Relaxed structures: Fm-3m LiF(100) on I23 Bi12SiO20(100)

13 cells of LiF(100) on 1 of Bi12SiO20(100), with [05-1] along [001]; the film is strained by −0.4% and −0.4% in the plane and +0.5% along its normal. The learned potential PET-MAD placed the film on the substrate, for up to three pairs of terminations. DFT then relaxed up to 6 Å on each side of the interface, with the rest of the substrate held and the rest of the film rigid, and the same atoms of each slab alone.

The interface (48 Bi, 117 F, 117 Li, 80 O and 4 Si atoms), relaxed in r2SCAN+rVV10:
366
Lattice="10.0701 0 0 0 10.0701 0 0 0 51.2" pbc="T T F"
O 1.05 0.925 6.828
O 9.021 9.145 6.832
Bi 1.942 2.804 7.531
Bi 8.13 7.266 7.535
O 3.871 2.192 7.603
O 6.205 7.884 7.607
Si 0.003 10.068 7.647
Bi 8.55 3.182 7.92
Bi 1.527 6.895 7.923
O 6.724 2.287 8.095
O 3.35 7.792 8.096
O 9.204 1.03 8.618
O 0.873 9.037 8.622
O 2.469 4.995 8.738
O 7.609 5.076 8.74
Bi 3.289 0.095 9.248
Bi 5.146 3.193 9.184
Bi 4.928 6.878 9.183
Bi 6.779 9.98 9.245
O 1.922 2.064 9.537
O 8.147 8.005 9.542
O 9.557 3.497 9.853
O 0.516 6.58 9.855
O 4.959 1.317 10.123
O 5.113 8.755 10.121
Bi 0.151 1.693 10.789
O 6.861 3.217 10.773
Bi 8.045 4.952 10.812
Bi 2.028 5.126 10.809
O 3.216 6.858 10.766
Bi 9.917 8.382 10.788
O 7.594 0.161 11.205
O 2.476 9.911 11.207
O 4.025 4.117 11.645
O 6.045 5.954 11.648
Bi 6.794 1.828 12.438
Bi 3.276 8.242 12.438
O 1.341 2.559 12.451
O 8.729 7.511 12.451
Si 5.035 5.035 12.584
Bi 3.276 1.828 12.73
O 8.729 2.559 12.717
O 1.341 7.511 12.717
Bi 6.794 8.242 12.73
O 5.988 4.082 13.537
O 4.082 5.988 13.537
O 2.476 0.133 13.925
O 7.594 9.937 13.925
Bi 1.828 4.889 14.343
Bi 8.242 5.181 14.343
Bi 9.924 1.759 14.412
Bi 0.146 8.312 14.412
O 3.048 3.048 14.571
O 7.022 7.022 14.571
O 5.168 1.341 15.06
O 0.133 3.695 15.143
O 9.937 6.376 15.143
O 4.902 8.729 15.06
O 8.083 1.987 15.632
O 1.987 8.083 15.632
Bi 4.889 3.276 15.792
Bi 5.181 6.794 15.792
Bi 6.863 0.146 15.861
Bi 3.207 9.924 15.861
O 7.511 4.902 16.279
O 2.559 5.168 16.279
O 0.953 0.953 16.667
O 9.117 9.117 16.667
O 3.695 2.476 17.486
Bi 8.312 3.207 17.474
Bi 1.759 6.863 17.474
O 6.376 7.594 17.486
Si 0 0 17.619
O 6.376 2.476 17.753
Bi 1.759 3.207 17.765
Bi 8.311 6.863 17.765
O 3.695 7.594 17.753
O 9.117 0.953 18.572
O 0.953 9.117 18.572
O 2.559 4.902 18.96
O 7.511 5.168 18.96
Bi 3.207 0.146 19.378
Bi 5.181 3.276 19.447
Bi 4.889 6.794 19.447
Bi 6.863 9.924 19.378
O 1.987 1.987 19.607
O 8.083 8.083 19.607
O 9.937 3.695 20.095
O 0.133 6.376 20.095
O 4.902 1.341 20.178
O 5.168 8.729 20.178
O 7.022 3.048 20.667
O 3.048 7.022 20.667
Bi 0.146 1.759 20.827
Bi 9.924 8.311 20.827
Bi 8.242 4.889 20.896
Bi 1.828 5.181 20.896
O 7.655 0.151 21.263
O 2.415 9.917 21.263
O 3.992 4.208 21.786
O 6.078 5.861 21.782
Bi 6.811 1.726 22.491
O 1.316 2.607 22.478
O 8.755 7.461 22.478
Bi 3.259 8.342 22.491
Si 5.035 5.036 22.725
Bi 3.237 1.909 22.759
Bi 6.833 8.158 22.76
O 8.71 2.534 22.898
O 1.36 7.534 22.897
O 5.782 3.952 23.727
O 4.285 6.118 23.728
O 2.449 0.143 23.868
O 7.622 9.923 23.869
Bi 9.849 1.859 24.598
O 3.078 2.997 24.609
O 6.994 7.07 24.611
Bi 0.222 8.206 24.6
Bi 1.891 4.883 24.665
Bi 8.179 5.182 24.664
O 5.325 1.322 25.038
O 4.747 8.747 25.042
O 0.197 3.722 25.396
O 9.875 6.342 25.395
Bi 5.017 3.352 25.741
Bi 5.054 6.715 25.741
Bi 6.886 0.139 25.795
O 8.131 1.867 25.843
O 1.945 8.196 25.841
Bi 3.184 9.929 25.795
O 6.791 4.853 26.171
O 3.283 5.21 26.17
Li 8.48 2.347 27.877
Li 1.6 7.704 27.881
Li 7.011 4.7 28.137
Li 3.069 5.349 28.139
F 0.397 1.875 28.234
F 9.684 8.175 28.237
F 6.496 2.644 28.306
Li 0.739 3.85 28.255
F 8.903 4.251 28.291
F 1.176 5.798 28.291
Li 9.341 6.198 28.256
F 3.585 7.406 28.306
F 8.092 0.353 28.375
F 4.279 1.127 28.411
F 2.741 3.397 28.39
F 5.04 5.024 28.425
F 7.342 6.652 28.393
F 5.804 8.921 28.412
F 1.989 9.698 28.376
Li 2.298 1.562 28.523
Li 7.784 8.487 28.522
Li 0.005 10.06 28.459
Li 6.177 0.788 28.646
Li 4.625 3.097 28.64
Li 5.458 6.95 28.641
Li 3.906 9.26 28.645
F 0.767 3.853 30.328
Li 8.903 4.233 30.267
Li 1.176 5.814 30.268
F 9.314 6.195 30.329
Li 8.164 0.414 30.406
F 2.314 1.531 30.411
Li 0.34 1.955 30.351
F 8.519 2.31 30.402
Li 6.65 2.743 30.394
Li 2.672 3.514 30.39
F 6.978 4.64 30.382
Li 5.04 5.024 30.41
F 3.102 5.409 30.38
Li 7.409 6.534 30.39
Li 3.43 7.305 30.392
F 1.562 7.739 30.401
Li 9.741 8.094 30.35
F 7.767 8.519 30.411
Li 1.918 9.634 30.406
F 0.006 10.06 30.368
F 6.195 0.766 30.464
Li 4.24 1.158 30.495
F 4.654 3.073 30.457
F 5.426 6.975 30.457
Li 5.841 8.89 30.495
F 3.886 9.283 30.463
F 8.148 0.376 32.398
Li 6.215 0.776 32.427
F 4.257 1.151 32.419
Li 2.305 1.545 32.402
F 0.388 1.929 32.384
Li 8.534 2.329 32.387
F 6.594 2.706 32.404
Li 4.653 3.097 32.418
F 2.704 3.477 32.388
Li 0.763 3.874 32.369
F 8.917 4.256 32.381
Li 6.993 4.637 32.386
F 5.04 5.024 32.399
Li 3.087 5.411 32.386
F 1.163 5.793 32.38
Li 9.317 6.173 32.369
F 7.377 6.572 32.388
Li 5.427 6.95 32.417
F 3.486 7.343 32.404
Li 1.546 7.718 32.387
F 9.694 8.12 32.383
Li 7.775 8.502 32.402
F 5.823 8.898 32.419
Li 3.865 9.271 32.427
F 1.933 9.672 32.398
Li 0.005 10.059 32.396
Li 8.139 0.376 34.393
F 6.202 0.764 34.393
Li 4.266 1.151 34.393
F 2.329 1.538 34.393
Li 0.393 1.926 34.393
F 8.526 2.313 34.393
Li 6.59 2.7 34.393
F 4.653 3.088 34.393
Li 2.716 3.475 34.393
F 0.78 3.862 34.393
Li 8.913 4.25 34.393
F 6.977 4.637 34.393
Li 5.04 5.024 34.393
F 3.104 5.411 34.393
Li 1.167 5.799 34.393
F 9.301 6.186 34.393
Li 7.364 6.573 34.393
F 5.428 6.961 34.393
Li 3.491 7.348 34.393
F 1.554 7.735 34.393
Li 9.688 8.123 34.393
F 7.751 8.51 34.393
Li 5.815 8.897 34.393
F 3.878 9.285 34.393
Li 1.942 9.672 34.393
F 0.005 10.059 34.393
F 8.139 0.376 36.386
Li 6.202 0.764 36.386
F 4.266 1.151 36.386
Li 2.329 1.538 36.386
F 0.393 1.926 36.386
Li 8.526 2.313 36.386
F 6.59 2.7 36.386
Li 4.653 3.088 36.386
F 2.716 3.475 36.386
Li 0.78 3.862 36.386
F 8.913 4.25 36.386
Li 6.977 4.637 36.386
F 5.04 5.024 36.386
Li 3.104 5.411 36.386
F 1.167 5.799 36.386
Li 9.301 6.186 36.386
F 7.364 6.573 36.386
Li 5.428 6.961 36.386
F 3.491 7.348 36.386
Li 1.554 7.735 36.386
F 9.688 8.123 36.386
Li 7.751 8.51 36.386
F 5.815 8.897 36.386
Li 3.878 9.285 36.386
F 1.942 9.672 36.386
Li 0.005 10.059 36.386
Li 8.139 0.376 38.38
F 6.202 0.764 38.38
Li 4.266 1.151 38.38
F 2.329 1.538 38.38
Li 0.393 1.926 38.38
F 8.526 2.313 38.38
Li 6.59 2.7 38.38
F 4.653 3.088 38.38
Li 2.716 3.475 38.38
F 0.78 3.862 38.38
Li 8.913 4.25 38.38
F 6.977 4.637 38.38
Li 5.04 5.024 38.38
F 3.104 5.411 38.38
Li 1.167 5.799 38.38
F 9.301 6.186 38.38
Li 7.364 6.573 38.38
F 5.428 6.961 38.38
Li 3.491 7.348 38.38
F 1.554 7.735 38.38
Li 9.688 8.123 38.38
F 7.751 8.51 38.38
Li 5.815 8.897 38.38
F 3.878 9.285 38.38
Li 1.942 9.672 38.38
F 0.005 10.059 38.38
F 8.139 0.376 40.373
Li 6.202 0.764 40.373
F 4.266 1.151 40.373
Li 2.329 1.538 40.373
F 0.393 1.926 40.373
Li 8.526 2.313 40.373
F 6.59 2.7 40.373
Li 4.653 3.088 40.373
F 2.716 3.475 40.373
Li 0.78 3.862 40.373
F 8.913 4.25 40.373
Li 6.977 4.637 40.373
F 5.04 5.024 40.373
Li 3.104 5.411 40.373
F 1.167 5.799 40.373
Li 9.301 6.186 40.373
F 7.364 6.573 40.373
Li 5.428 6.961 40.373
F 3.491 7.348 40.373
Li 1.554 7.735 40.373
F 9.688 8.123 40.373
Li 7.751 8.51 40.373
F 5.815 8.897 40.373
Li 3.878 9.285 40.373
F 1.942 9.672 40.373
Li 0.005 10.059 40.373
Li 8.143 0.375 42.378
F 6.205 0.764 42.368
Li 4.27 1.15 42.378
F 2.332 1.538 42.368
Li 0.397 1.925 42.378
F 8.528 2.313 42.368
Li 6.594 2.699 42.378
F 4.655 3.087 42.368
Li 2.721 3.474 42.378
F 0.782 3.862 42.368
Li 8.918 4.248 42.378
F 6.979 4.637 42.368
Li 5.045 5.023 42.378
F 3.106 5.411 42.368
Li 1.172 5.798 42.378
F 9.303 6.186 42.368
Li 7.369 6.572 42.378
F 5.43 6.96 42.368
Li 3.495 7.347 42.378
F 1.557 7.735 42.368
Li 9.693 8.121 42.378
F 7.754 8.51 42.368
Li 5.819 8.896 42.378
F 3.881 9.284 42.368
Li 1.946 9.671 42.378
F 0.008 10.059 42.368
Li 6.205 0.764 44.318
Li 2.332 1.539 44.318
Li 8.529 2.314 44.318
Li 4.656 3.088 44.318
Li 0.782 3.863 44.318
Li 6.979 4.638 44.318
Li 3.106 5.412 44.318
Li 9.303 6.187 44.318
Li 5.43 6.961 44.318
Li 1.557 7.736 44.318
Li 7.754 8.511 44.318
Li 3.881 9.285 44.318
Li 0.008 10.06 44.318
F 8.143 0.375 44.399
F 4.269 1.15 44.399
F 0.396 1.925 44.399
F 6.593 2.699 44.399
F 2.72 3.474 44.399
F 8.917 4.249 44.399
F 5.044 5.023 44.399
F 1.171 5.798 44.399
F 7.368 6.572 44.399
F 3.495 7.347 44.399
F 9.692 8.122 44.399
F 5.819 8.896 44.399
F 1.946 9.671 44.399

The strained slab of Fm-3m LiF(100) alone (117 F and 117 Li atoms), relaxed in r2SCAN+rVV10:
234
Lattice="10.0701 0 0 0 10.0701 0 0 0 30.24" pbc="T T F"
F 8.14 0.374 7.121
F 4.266 1.149 7.121
F 0.393 1.923 7.121
F 6.59 2.698 7.121
F 2.717 3.473 7.121
F 8.914 4.247 7.121
F 5.041 5.022 7.121
F 1.168 5.796 7.121
F 7.365 6.571 7.121
F 3.491 7.346 7.12
F 9.689 8.12 7.121
F 5.816 8.895 7.121
F 1.942 9.67 7.121
Li 6.203 0.76 7.179
Li 2.33 1.535 7.18
Li 8.528 2.309 7.181
Li 4.653 3.084 7.18
Li 0.782 3.858 7.181
Li 6.979 4.633 7.18
Li 3.105 5.407 7.18
Li 9.301 6.181 7.18
Li 5.428 6.957 7.179
Li 1.555 7.731 7.179
Li 7.753 8.506 7.18
Li 3.879 9.28 7.18
Li 0.006 10.057 7.18
Li 8.139 0.373 9.126
F 6.203 0.762 9.138
Li 4.266 1.148 9.125
F 2.33 1.537 9.139
Li 0.393 1.923 9.127
F 8.527 2.311 9.138
Li 6.589 2.698 9.125
F 4.653 3.086 9.139
Li 2.716 3.472 9.132
F 0.78 3.86 9.139
Li 8.914 4.247 9.128
F 6.977 4.635 9.138
Li 5.041 5.022 9.126
F 3.104 5.41 9.139
Li 1.167 5.796 9.127
F 9.301 6.184 9.139
Li 7.364 6.57 9.126
F 5.428 6.959 9.138
Li 3.491 7.345 9.127
F 1.555 7.734 9.138
Li 9.689 8.12 9.125
F 7.752 8.508 9.138
Li 5.815 8.895 9.126
F 3.879 9.283 9.138
Li 1.942 9.669 9.126
F 0.006 10.058 9.138
F 8.139 0.375 11.132
Li 6.202 0.762 11.132
F 4.266 1.15 11.132
Li 2.329 1.535 11.132
F 0.393 1.925 11.132
Li 8.525 2.311 11.132
F 6.59 2.699 11.132
Li 4.653 3.086 11.132
F 2.717 3.474 11.132
Li 0.778 3.86 11.132
F 8.914 4.248 11.132
Li 6.977 4.635 11.133
F 5.04 5.023 11.132
Li 3.104 5.41 11.133
F 1.167 5.798 11.132
Li 9.3 6.186 11.132
F 7.364 6.572 11.132
Li 5.428 6.958 11.132
F 3.491 7.347 11.132
Li 1.554 7.734 11.132
F 9.688 8.122 11.132
Li 7.751 8.509 11.132
F 5.815 8.896 11.132
Li 3.879 9.283 11.133
F 1.942 9.671 11.132
Li 0.005 10.057 11.132
Li 8.138 0.376 13.128
F 6.202 0.763 13.128
Li 4.265 1.151 13.128
F 2.329 1.538 13.128
Li 0.392 1.925 13.128
F 8.525 2.313 13.128
Li 6.589 2.7 13.128
F 4.652 3.087 13.128
Li 2.716 3.475 13.128
F 0.779 3.862 13.128
Li 8.913 4.249 13.128
F 6.976 4.637 13.128
Li 5.04 5.024 13.128
F 3.103 5.411 13.128
Li 1.166 5.798 13.128
F 9.3 6.186 13.128
Li 7.363 6.573 13.128
F 5.427 6.96 13.128
Li 3.49 7.348 13.128
F 1.554 7.735 13.128
Li 9.687 8.122 13.128
F 7.751 8.51 13.128
Li 5.814 8.897 13.128
F 3.878 9.284 13.128
Li 1.941 9.672 13.128
F 0.005 10.059 13.128
F 8.138 0.376 15.122
Li 6.202 0.763 15.122
F 4.265 1.151 15.122
Li 2.329 1.538 15.122
F 0.392 1.925 15.122
Li 8.525 2.313 15.122
F 6.589 2.7 15.122
Li 4.652 3.087 15.122
F 2.716 3.475 15.122
Li 0.779 3.862 15.122
F 8.913 4.249 15.122
Li 6.976 4.637 15.122
F 5.04 5.024 15.122
Li 3.103 5.411 15.122
F 1.166 5.798 15.122
Li 9.3 6.186 15.122
F 7.363 6.573 15.122
Li 5.427 6.96 15.122
F 3.49 7.348 15.122
Li 1.554 7.735 15.122
F 9.687 8.122 15.122
Li 7.751 8.51 15.122
F 5.814 8.897 15.122
Li 3.878 9.284 15.122
F 1.941 9.672 15.122
Li 0.005 10.059 15.122
Li 8.138 0.376 17.115
F 6.202 0.763 17.115
Li 4.265 1.151 17.115
F 2.329 1.538 17.115
Li 0.392 1.925 17.115
F 8.525 2.313 17.115
Li 6.589 2.7 17.115
F 4.652 3.087 17.115
Li 2.716 3.475 17.115
F 0.779 3.862 17.115
Li 8.913 4.249 17.115
F 6.976 4.637 17.115
Li 5.04 5.024 17.115
F 3.103 5.411 17.115
Li 1.166 5.798 17.115
F 9.3 6.186 17.115
Li 7.363 6.573 17.115
F 5.427 6.96 17.115
Li 3.49 7.348 17.115
F 1.554 7.735 17.115
Li 9.687 8.122 17.115
F 7.751 8.51 17.115
Li 5.814 8.897 17.115
F 3.878 9.284 17.115
Li 1.941 9.672 17.115
F 0.005 10.059 17.115
F 8.138 0.376 19.108
Li 6.202 0.763 19.108
F 4.265 1.151 19.108
Li 2.329 1.538 19.108
F 0.392 1.925 19.108
Li 8.525 2.313 19.108
F 6.589 2.7 19.108
Li 4.652 3.087 19.108
F 2.716 3.475 19.108
Li 0.779 3.862 19.108
F 8.913 4.249 19.108
Li 6.976 4.637 19.108
F 5.04 5.024 19.108
Li 3.103 5.411 19.108
F 1.166 5.798 19.108
Li 9.3 6.186 19.108
F 7.363 6.573 19.108
Li 5.427 6.96 19.108
F 3.49 7.348 19.108
Li 1.554 7.735 19.108
F 9.687 8.122 19.108
Li 7.751 8.51 19.108
F 5.814 8.897 19.108
Li 3.878 9.284 19.108
F 1.941 9.672 19.108
Li 0.005 10.059 19.108
Li 8.143 0.375 21.114
F 6.204 0.763 21.103
Li 4.269 1.15 21.114
F 2.331 1.538 21.103
Li 0.396 1.924 21.114
F 8.528 2.312 21.103
Li 6.593 2.699 21.114
F 4.655 3.087 21.103
Li 2.72 3.473 21.114
F 0.781 3.862 21.103
Li 8.917 4.248 21.114
F 6.979 4.636 21.103
Li 5.044 5.023 21.114
F 3.105 5.411 21.103
Li 1.171 5.797 21.114
F 9.302 6.186 21.103
Li 7.368 6.572 21.114
F 5.429 6.96 21.103
Li 3.495 7.346 21.114
F 1.556 7.735 21.103
Li 9.692 8.121 21.114
F 7.753 8.509 21.103
Li 5.819 8.896 21.114
F 3.88 9.284 21.103
Li 1.946 9.67 21.114
F 0.007 10.059 21.103
F 8.142 0.375 23.135
Li 6.204 0.764 23.053
F 4.269 1.15 23.135
Li 2.331 1.539 23.053
F 0.396 1.924 23.135
Li 8.528 2.313 23.053
F 6.593 2.699 23.135
Li 4.655 3.088 23.053
F 2.72 3.474 23.135
Li 0.782 3.863 23.053
F 8.916 4.248 23.135
Li 6.979 4.637 23.053
F 5.043 5.023 23.135
Li 3.106 5.412 23.053
F 1.17 5.798 23.135
Li 9.303 6.186 23.053
F 7.367 6.572 23.135
Li 5.429 6.961 23.053
F 3.494 7.347 23.135
Li 1.556 7.736 23.053
F 9.691 8.121 23.135
Li 7.753 8.51 23.053
F 5.818 8.896 23.135
Li 3.88 9.285 23.053
F 1.945 9.671 23.135
Li 0.007 10.059 23.053

The interface (48 Bi, 117 F, 117 Li, 80 O and 4 Si atoms), relaxed in r2SCAN+rVV10:
366
Lattice="10.0701 0 0 0 10.0701 0 0 0 50.4" pbc="T T F"
O 3.43 5.036 6.58
O 6.629 5.035 6.573
Bi 5.091 3.385 7.021
Bi 4.966 6.693 7.021
Bi 3.247 0.26 7.077
Bi 6.817 9.823 7.072
O 2.206 2.104 7.398
O 7.863 7.978 7.383
O 9.871 3.733 7.521
O 0.202 6.356 7.505
O 4.95 1.27 7.744
O 5.116 8.808 7.735
Bi 8.121 4.931 8.083
Bi 1.935 5.154 8.088
O 6.984 3.032 8.217
O 3.082 7.051 8.216
Bi 0.284 1.905 8.33
Bi 9.781 8.179 8.323
O 7.598 0.174 8.943
O 2.467 9.903 8.946
O 5.77 6.122 9.048
O 4.301 3.952 9.052
Bi 6.812 1.932 10.049
Bi 3.257 8.147 10.049
O 1.314 2.554 10.096
Si 5.035 5.039 10.064
O 8.752 7.517 10.088
O 8.755 2.581 10.348
O 1.312 7.495 10.344
Bi 3.248 1.754 10.353
Bi 6.82 8.319 10.354
O 6.081 4.226 11.017
O 3.986 5.856 11.009
O 2.44 0.165 11.578
O 7.633 9.905 11.579
Bi 9.924 1.759 12.023
Bi 1.828 4.889 11.954
Bi 8.242 5.181 11.954
Bi 0.146 8.312 12.023
O 3.048 3.048 12.183
O 7.022 7.022 12.183
O 5.168 1.341 12.671
O 4.902 8.729 12.671
O 0.133 3.695 12.755
O 9.937 6.376 12.755
O 8.083 1.987 13.243
O 1.987 8.083 13.243
Bi 4.889 3.276 13.403
Bi 5.181 6.794 13.403
Bi 6.863 0.146 13.472
Bi 3.207 9.924 13.472
O 7.511 4.902 13.89
O 2.559 5.168 13.89
O 0.953 0.953 14.278
O 9.117 9.117 14.278
O 3.695 2.476 15.097
Bi 8.312 3.207 15.085
Bi 1.759 6.863 15.085
O 6.376 7.594 15.097
Si 0 0 15.231
O 6.376 2.476 15.364
Bi 1.759 3.207 15.376
Bi 8.311 6.863 15.376
O 3.695 7.594 15.364
O 9.117 0.953 16.183
O 0.953 9.117 16.183
O 2.559 4.902 16.571
O 7.511 5.168 16.571
Bi 3.207 0.146 16.989
Bi 6.863 9.924 16.989
Bi 5.181 3.276 17.058
Bi 4.889 6.794 17.058
O 1.987 1.987 17.218
O 8.083 8.083 17.218
O 9.937 3.695 17.707
O 0.133 6.376 17.707
O 4.902 1.341 17.79
O 5.168 8.729 17.79
O 7.022 3.048 18.279
O 3.048 7.022 18.279
Bi 0.146 1.759 18.438
Bi 9.924 8.311 18.438
Bi 8.242 4.889 18.507
Bi 1.828 5.181 18.507
O 7.594 0.133 18.925
O 2.476 9.937 18.925
O 4.082 4.082 19.313
O 5.988 5.988 19.313
Bi 6.794 1.828 20.12
O 1.341 2.559 20.132
O 8.729 7.511 20.133
Bi 3.276 8.242 20.12
Si 5.035 5.035 20.266
Bi 3.276 1.828 20.411
O 8.729 2.559 20.399
O 1.341 7.511 20.399
Bi 6.794 8.242 20.412
O 6.045 4.125 21.209
O 4.023 5.945 21.208
O 2.522 0.172 21.651
O 7.546 9.9 21.651
Bi 9.929 1.718 22.031
Bi 2.041 4.91 22.018
Bi 8.028 5.16 22.019
Bi 0.139 8.353 22.031
O 3.199 3.157 22.139
O 6.871 6.914 22.14
O 5.119 1.315 22.848
O 4.947 8.756 22.847
O 0.467 3.523 22.986
O 9.602 6.548 22.986
O 8.087 2.054 23.226
O 1.98 8.018 23.226
Bi 6.808 0.093 23.621
Bi 3.26 9.977 23.621
Bi 4.94 3.195 23.755
Bi 5.126 6.878 23.758
O 2.517 5.039 24.084
O 7.552 5.034 24.086
O 9.2 9.012 24.145
O 0.864 1.062 24.15
O 3.389 2.314 24.905
O 6.677 7.76 24.907
Bi 1.556 3.21 24.956
Bi 8.511 6.863 24.956
Si 10.066 0.001 25.078
Bi 8.243 2.895 25.191
Bi 1.824 7.175 25.19
O 6.299 2.336 25.403
O 3.767 7.737 25.402
O 8.964 0.884 25.86
O 1.093 9.183 25.862
Li 6.382 2.261 27.561
Li 3.654 7.8 27.599
F 2.285 3.52 27.7
F 7.758 6.542 27.697
Li 8.846 0.73 27.774
F 8.475 2.781 27.825
F 6.18 4.283 27.806
F 10.056 5.031 27.757
F 3.858 5.781 27.807
F 1.566 7.283 27.83
Li 1.194 9.331 27.776
F 6.899 0.389 27.885
F 0.817 1.231 27.895
Li 2.738 1.491 27.894
F 4.577 1.942 27.913
Li 4.26 3.857 27.87
Li 5.78 6.205 27.868
F 5.464 8.12 27.917
Li 7.303 8.569 27.89
F 9.225 8.832 27.892
F 3.142 9.674 27.891
Li 5.02 10.065 27.923
Li 0.359 3.083 28.013
Li 8.08 4.663 28.004
Li 1.958 5.4 28.005
Li 9.684 6.979 28.013
Li 6.944 0.413 29.829
F 8.891 0.784 29.842
Li 0.762 1.137 29.841
F 4.224 3.885 29.849
Li 6.162 4.229 29.831
Li 3.877 5.83 29.834
F 5.816 6.177 29.849
Li 9.276 8.926 29.84
F 1.148 9.279 29.843
Li 3.095 9.651 29.833
F 2.691 1.563 29.879
Li 4.644 1.931 29.855
F 6.556 2.339 29.886
Li 8.45 2.679 29.853
F 0.369 3.123 29.876
Li 2.327 3.463 29.922
F 8.124 4.664 29.87
Li 10.054 5.031 29.924
F 1.916 5.399 29.871
Li 7.712 6.599 29.921
F 9.671 6.94 29.876
Li 1.587 7.382 29.855
F 3.484 7.724 29.881
Li 5.4 8.131 29.856
F 7.35 8.5 29.878
F 5.021 10.067 29.895
F 6.96 0.386 31.862
Li 8.888 0.77 31.851
F 0.755 1.158 31.854
Li 2.699 1.533 31.861
F 4.627 1.94 31.867
Li 6.56 2.318 31.856
F 8.505 2.711 31.857
Li 0.364 3.085 31.871
F 2.306 3.484 31.869
Li 4.25 3.872 31.866
F 6.179 4.262 31.861
Li 8.107 4.638 31.874
F 10.054 5.032 31.871
Li 1.93 5.424 31.874
F 3.86 5.802 31.86
Li 5.788 6.19 31.865
F 7.733 6.579 31.868
Li 9.673 6.977 31.871
F 1.535 7.352 31.857
Li 3.478 7.744 31.857
F 5.412 8.123 31.866
Li 7.34 8.53 31.861
F 9.284 8.905 31.854
Li 1.149 9.293 31.851
F 3.079 9.676 31.862
Li 5.019 10.066 31.856
Li 6.956 0.384 33.858
F 8.892 0.771 33.858
Li 0.759 1.159 33.858
F 2.695 1.546 33.858
Li 4.632 1.933 33.858
F 6.568 2.32 33.858
Li 8.505 2.708 33.858
F 0.371 3.095 33.858
Li 2.308 3.482 33.858
F 4.244 3.87 33.858
Li 6.181 4.257 33.858
F 8.117 4.644 33.858
Li 10.054 5.032 33.858
F 1.921 5.419 33.858
Li 3.857 5.806 33.858
F 5.794 6.194 33.858
Li 7.73 6.581 33.858
F 9.667 6.968 33.858
Li 1.533 7.355 33.858
F 3.47 7.743 33.858
Li 5.406 8.13 33.858
F 7.343 8.517 33.858
Li 9.279 8.905 33.858
F 1.146 9.292 33.858
Li 3.083 9.679 33.858
F 5.019 10.067 33.858
F 6.956 0.384 35.852
Li 8.892 0.771 35.852
F 0.759 1.159 35.852
Li 2.695 1.546 35.852
F 4.632 1.933 35.852
Li 6.568 2.32 35.852
F 8.505 2.708 35.852
Li 0.371 3.095 35.852
F 2.308 3.482 35.852
Li 4.244 3.87 35.852
F 6.181 4.257 35.852
Li 8.117 4.644 35.852
F 10.054 5.032 35.852
Li 1.921 5.419 35.852
F 3.857 5.806 35.852
Li 5.794 6.194 35.852
F 7.73 6.581 35.852
Li 9.667 6.968 35.852
F 1.533 7.355 35.852
Li 3.47 7.743 35.852
F 5.406 8.13 35.852
Li 7.343 8.517 35.852
F 9.279 8.905 35.852
Li 1.146 9.292 35.852
F 3.083 9.679 35.852
Li 5.019 10.067 35.852
Li 6.956 0.384 37.845
F 8.892 0.771 37.845
Li 0.759 1.159 37.845
F 2.695 1.546 37.845
Li 4.632 1.933 37.845
F 6.568 2.32 37.845
Li 8.505 2.708 37.845
F 0.371 3.095 37.845
Li 2.308 3.482 37.845
F 4.244 3.87 37.845
Li 6.181 4.257 37.845
F 8.117 4.644 37.845
Li 10.054 5.032 37.845
F 1.921 5.419 37.845
Li 3.857 5.806 37.845
F 5.794 6.194 37.845
Li 7.73 6.581 37.845
F 9.667 6.968 37.845
Li 1.533 7.355 37.845
F 3.47 7.743 37.845
Li 5.406 8.13 37.845
F 7.343 8.517 37.845
Li 9.279 8.905 37.845
F 1.146 9.292 37.845
Li 3.083 9.679 37.845
F 5.019 10.067 37.845
F 6.956 0.384 39.838
Li 8.892 0.771 39.838
F 0.759 1.159 39.838
Li 2.695 1.546 39.838
F 4.632 1.933 39.838
Li 6.568 2.32 39.838
F 8.505 2.708 39.838
Li 0.371 3.095 39.838
F 2.308 3.482 39.838
Li 4.244 3.87 39.838
F 6.181 4.257 39.838
Li 8.117 4.644 39.838
F 10.054 5.032 39.838
Li 1.921 5.419 39.838
F 3.857 5.806 39.838
Li 5.794 6.194 39.838
F 7.73 6.581 39.838
Li 9.667 6.968 39.838
F 1.533 7.355 39.838
Li 3.47 7.743 39.838
F 5.406 8.13 39.838
Li 7.343 8.517 39.838
F 9.279 8.905 39.838
Li 1.146 9.292 39.838
F 3.083 9.679 39.838
Li 5.019 10.067 39.838
Li 6.96 0.385 41.844
F 8.895 0.771 41.833
Li 0.763 1.16 41.844
F 2.697 1.546 41.833
Li 4.636 1.934 41.844
F 6.571 2.321 41.833
Li 8.509 2.709 41.844
F 0.374 3.095 41.833
Li 2.312 3.483 41.844
F 4.247 3.87 41.833
Li 6.185 4.258 41.844
F 8.12 4.644 41.833
Li 10.059 5.033 41.844
F 1.923 5.419 41.833
Li 3.862 5.807 41.844
F 5.796 6.194 41.833
Li 7.735 6.582 41.844
F 9.669 6.968 41.833
Li 1.538 7.357 41.844
F 3.472 7.743 41.833
Li 5.411 8.131 41.844
F 7.345 8.518 41.833
Li 9.284 8.906 41.844
F 1.148 9.292 41.833
Li 3.087 9.681 41.844
F 5.021 10.067 41.833
Li 8.895 0.771 43.783
Li 2.698 1.545 43.783
Li 6.571 2.32 43.783
Li 0.374 3.094 43.783
Li 4.247 3.869 43.783
Li 8.12 4.644 43.783
Li 1.923 5.418 43.783
Li 5.796 6.193 43.783
Li 9.669 6.967 43.783
Li 3.472 7.742 43.783
Li 7.346 8.517 43.783
Li 1.149 9.291 43.783
Li 5.022 10.066 43.783
F 6.959 0.385 43.865
F 0.762 1.159 43.865
F 4.635 1.934 43.865
F 8.509 2.709 43.865
F 2.312 3.483 43.865
F 6.185 4.258 43.865
F 10.058 5.033 43.865
F 3.861 5.807 43.865
F 7.734 6.582 43.865
F 1.537 7.356 43.865
F 5.41 8.131 43.865
F 9.283 8.906 43.865
F 3.086 9.68 43.865
